Relaxed structures: LiCu3I4

In LiCu3I4, one I atom in 16 was replaced by Se, Br or Te. All runs used one cell of 32 atoms, in which the atoms and the lattice relaxed.

LiCu3I4 (P-43m), relaxed in PBEsol (VASP):
{"group": "P-43m", "cell": {"a": 6.026}, "sites": [["Cu", "3d", 0, 0, 0.5], ["I", "4e", 0.2424, 0.2424, 0.2424], ["Li", "1b", 0.5, 0.5, 0.5]]}

Se substituting for I in LiCu3I4 (P-43m), 1 in 16, relaxed in PBEsol (VASP):
{"group": "R3m", "cell": {"a": 16.934, "c": 10.394}, "sites": [["Cu", "9b", 0.0746, 0.1493, 0.6742], ["Cu", "9b", 0.1655, 0.0828, 0.3324], ["Cu", "18c", 0.0835, 0.4156, 0.6657], ["I", "9b", 0.0806, 0.1613, 0.4227], ["I", "9b", 0.1667, 0.3334, 0.0756], ["I", "9b", 0.1697, 0.0848, 0.0849], ["I", "18c", 0.0061, 0.2509, 0.7513], ["Li", "3a", 0, 0, 0.9791], ["Li", "9b", 0, 0.5, 0.001], ["Se", "3a", 0, 0, 0.746]]}

Br substituting for I in LiCu3I4 (P-43m), 1 in 16, relaxed in PBEsol (VASP):
{"group": "R3m", "cell": {"a": 16.941, "c": 10.427}, "sites": [["Br", "3a", 0, 0, 0.2361], ["Cu", "9b", 0.0812, 0.1624, 0.1693], ["Cu", "9b", 0.1661, 0.0831, 0.8323], ["Cu", "18c", 0.0837, 0.4158, 0.1682], ["I", "9b", 0.0805, 0.1609, 0.9225], ["I", "9b", 0.1668, 0.3336, 0.5759], ["I", "9b", 0.1687, 0.0843, 0.5852], ["I", "18c", 0.0045, 0.2507, 0.2541], ["Li", "3a", 0, 0, 0.4749], ["Li", "9b", 0.001, 0.5005, 0.4999]]}

Te substituting for I in LiCu3I4 (P-43m), 1 in 16, relaxed in PBEsol (VASP):
{"group": "R3m", "cell": {"a": 17.043, "c": 10.406}, "sites": [["Cu", "9b", 0.079, 0.158, 0.6698], ["Cu", "9b", 0.1663, 0.0831, 0.3328], ["Cu", "18c", 0.0001, 0.2502, 0.9986], ["I", "9b", 0.0808, 0.1617, 0.4188], ["I", "9b", 0.1667, 0.3334, 0.0757], ["I", "9b", 0.1723, 0.0861, 0.0852], ["I", "18c", 0.0063, 0.253, 0.7509], ["Li", "3a", 0, 0, 0.0026], ["Li", "9b", 0.1672, 0.3343, 0.3345], ["Te", "3a", 0, 0, 0.75]]}
